Relaxed surfaces of KNi2Ga9 (P-62m)

Miller indices refer to the conventional cell with roughly a = 7.9 Å, c = 3.9 Å. A slab's termination, or an adsorbate's site, needn't be the most stable one. Unless it was free, the lattice is the bulk crystal's, which may come from another functional.

A (10-10) slab (36 Ga, 4 K and 8 Ni atoms), relaxed in r2SCAN:
48
Lattice="7.833 0 0 0 7.8768 0 0 0 29.2029" pbc="T T F"
K 0 0.022 7.487
Ga 0 4.138 7.681
Ga 1.906 2.716 8.982
Ga 5.927 2.716 8.982
Ga 1.916 5.366 9.337
Ga 5.917 5.366 9.337
Ni 3.916 3.942 10.005
Ni 0 3.92 10.336
Ga 3.916 1.743 10.641
Ga 1.954 7.743 10.572
Ga 5.879 7.743 10.572
Ga 0 1.708 10.787
Ga 3.916 5.724 11.443
Ga 0 5.845 11.437
Ga 1.993 3.787 11.728
Ga 5.84 3.787 11.728
Ni 3.916 0.025 12.243
Ni 0 0.035 12.412
Ga 1.967 1.509 13.014
Ga 5.866 1.509 13.014
Ga 1.975 6.488 13.236
Ga 5.858 6.488 13.236
Ga 3.916 0.38 14.532
K 0 3.948 14.522
Ga 0 0.38 14.671
K 3.916 3.948 14.68
Ga 1.941 6.488 15.967
Ga 5.892 6.488 15.967
Ga 1.949 1.509 16.189
Ga 5.884 1.509 16.189
Ni 3.916 0.035 16.791
Ni 0 0.025 16.96
Ga 1.923 3.787 17.475
Ga 5.91 3.787 17.475
Ga 0 5.724 17.76
Ga 3.916 5.845 17.766
Ga 3.916 1.708 18.416
Ga 0 1.743 18.562
Ga 1.962 7.743 18.631
Ga 5.871 7.743 18.631
Ni 3.916 3.92 18.867
Ni 0 3.942 19.198
Ga 2 5.366 19.866
Ga 5.833 5.366 19.866
Ga 2.011 2.716 20.221
Ga 5.822 2.716 20.221
Ga 3.916 4.138 21.522
K 3.916 0.022 21.716

A (10-10) slab (18 Ga, 2 K and 4 Ni atoms), relaxed in r2SCAN with the first 9 atoms held:
24
Lattice="3.9165 0 0 0 7.8768 0 0 0 27.8734" pbc="T T F"
Ga 0 5.71 11.533
Ga 1.958 3.813 11.725
Ni 0 0 12.328
Ga 1.958 1.51 13.055
Ga 1.958 6.492 13.272
Ga 0 0.395 14.601
K 0 3.938 14.601
Ga 1.958 6.492 15.931
Ga 1.958 1.51 16.148
Ga 0 4.161 7.554
K 0 7.848 7.673
Ga 1.958 2.656 8.989
Ga 1.958 5.374 9.297
Ni 0 3.931 10.13
Ga 1.958 7.724 10.642
Ga 0 1.749 10.796
Ni 0 0.045 16.886
Ga 1.958 3.78 17.374
Ga 0 5.725 17.624
Ga 0 1.717 18.532
Ga 1.958 7.783 18.627
Ni 0 3.97 19.091
Ga 1.958 5.402 19.628
Ga 1.958 2.8 20.033

A (0001) slab (27 Ga, 3 K and 6 Ni atoms), relaxed in r2SCAN with the first 12 atoms held:
36
Lattice="7.8768 0 0 -3.9384 6.8215 0 0 0 25.3512" pbc="T T F"
Ga 5.323 1.33 11.696
Ga 2.428 1.547 11.696
Ga 0.125 2.876 11.696
Ga 4.064 3.945 11.696
Ga -1.51 5.275 11.696
Ga 1.385 5.492 11.696
K 0 0 13.655
Ga 3.543 0 13.655
Ni 3.938 2.274 13.655
Ga -1.771 3.068 13.655
Ga 2.167 3.753 13.655
Ni 0 4.548 13.655
Ga 5.28 1.41 7.66
Ga 2.52 1.543 7.66
Ga 0.077 2.954 7.66
Ga 4.015 3.868 7.66
Ga -1.419 5.278 7.66
Ga 1.342 5.411 7.66
K 0 0 9.56
Ga 3.653 0 9.668
Ga -1.826 3.164 9.668
Ga 2.112 3.658 9.668
Ni 3.938 2.274 9.901
Ni 0 4.548 9.901
Ga 5.421 1.332 15.574
Ga 2.381 1.461 15.574
Ga 0.075 2.793 15.574
Ga 4.013 4.028 15.574
Ga -1.557 5.36 15.574
Ga 1.482 5.49 15.574
Ni 3.938 2.274 17.237
Ni 0 4.548 17.237
Ga 3.875 0 17.662
Ga -1.937 3.355 17.662
Ga 2.001 3.466 17.662
K 0 0 17.912

A (20-21) slab (36 Ga, 4 K and 8 Ni atoms), relaxed in r2SCAN with the first 20 atoms held:
48
Lattice="7.8768 0 0 3.9384 10.3869 0 0 0 25.0424" pbc="T T F"
Ga 2.167 5.418 10.977
Ga 9.261 8.037 10.952
Ga 6.367 7.894 11.116
K 0 0 11.235
Ga 3.543 0 11.235
Ga 2.428 2.493 11.355
Ga 5.323 2.35 11.519
Ga 6.105 4.969 11.493
Ni 3.938 4.447 12.093
Ga 4.064 7.021 12.118
Ga 8.002 6.319 12.924
Ni 7.877 8.894 12.95
Ga 5.323 0.604 13.524
Ga 10.044 8.372 13.549
Ga 2.428 0.461 13.688
Ga 3.543 2.953 13.807
K 7.877 2.953 13.807
Ga 2.428 5.446 13.927
Ga 5.323 5.303 14.091
Ga 6.105 7.922 14.066
Ga 7.949 0.65 8.018
Ni 7.875 3.043 8.105
K 3.867 7.421 8.16
Ga 2.163 2.373 8.303
Ga 9.168 5.063 8.349
Ga 5.8 2.187 8.414
Ga 6.436 4.959 8.535
Ga 7.596 7.51 8.556
Ga 6.412 9.876 8.775
Ga 9.27 9.888 8.963
Ni 3.91 1.503 9.53
Ga 4.044 4.105 9.526
Ga 7.988 3.408 10.454
Ni 7.879 6.043 10.475
Ni 3.941 7.297 14.567
Ga 4.05 9.932 14.588
Ni 3.91 1.45 15.512
Ga 7.982 9.235 15.516
Ga 5.332 3.452 16.08
Ga 2.474 3.464 16.268
Ga 3.658 5.83 16.487
Ga 10.374 8.381 16.508
Ga 5.8 0.766 16.629
Ga 2.163 0.58 16.74
Ga 5.23 8.277 16.693
K 7.806 5.919 16.883
Ni 3.936 10.297 16.937
Ga 7.949 2.304 17.024

A (11-21) slab (36 Ga, 4 K and 8 Ni atoms), relaxed in r2SCAN with the first 24 atoms held:
48
Lattice="8.7967 0 0 -1.7828 8.6142 0 0 0 25.5151" pbc="T T F"
Ga 5.638 0.676 10.557
Ga 7.211 2.911 10.608
Ga -0.48 5.658 10.557
Ga 1.39 7.651 10.608
Ga 3.046 1.635 11.445
Ga 0.984 3.314 11.445
Ga 3.684 4.525 11.578
K 0 0 11.857
Ni 5.27 2.871 11.857
Ni 1.744 5.743 11.857
Ga 6.254 5.232 12.181
Ga 3.855 7.185 12.181
Ga 7.382 2.818 13.334
Ga 1.263 7.8 13.334
Ga 4.916 1.178 13.385
Ga 0.158 5.053 13.385
Ga 4.79 3.777 14.222
Ga 2.728 5.456 14.222
Ga 5.428 6.666 14.355
K 1.744 2.142 14.634
Ni 7.014 5.013 14.634
Ni 3.487 7.884 14.634
Ga 7.382 0.712 14.958
Ga -0.799 7.373 14.958
Ga 5.582 0.872 7.81
Ga -0.277 5.643 7.81
Ga 6.744 3.56 7.855
Ga 2.119 7.326 7.855
Ga 8.076 1.252 8.58
Ga -0.41 8.162 8.58
Ga 1.895 2.328 8.747
K 5.276 6.48 8.726
Ni 3.552 0.775 9.127
Ni 0.039 3.636 9.127
Ga 4.496 3.085 9.298
Ga 2.11 5.028 9.298
Ga 4.748 1.27 16.229
Ga 0.281 4.906 16.229
Ga 6.544 3.398 16.406
Ga 2.002 7.097 16.406
Ga 6.513 5.895 17.005
Ga 4.453 7.573 17.005
Ni 6.962 1.259 17.198
Ni -0.178 7.073 17.198
Ga 2.382 0.69 17.343
Ga 0.193 2.472 17.343
K 3.405 4.182 17.896
Ga 6.896 8.469 17.904
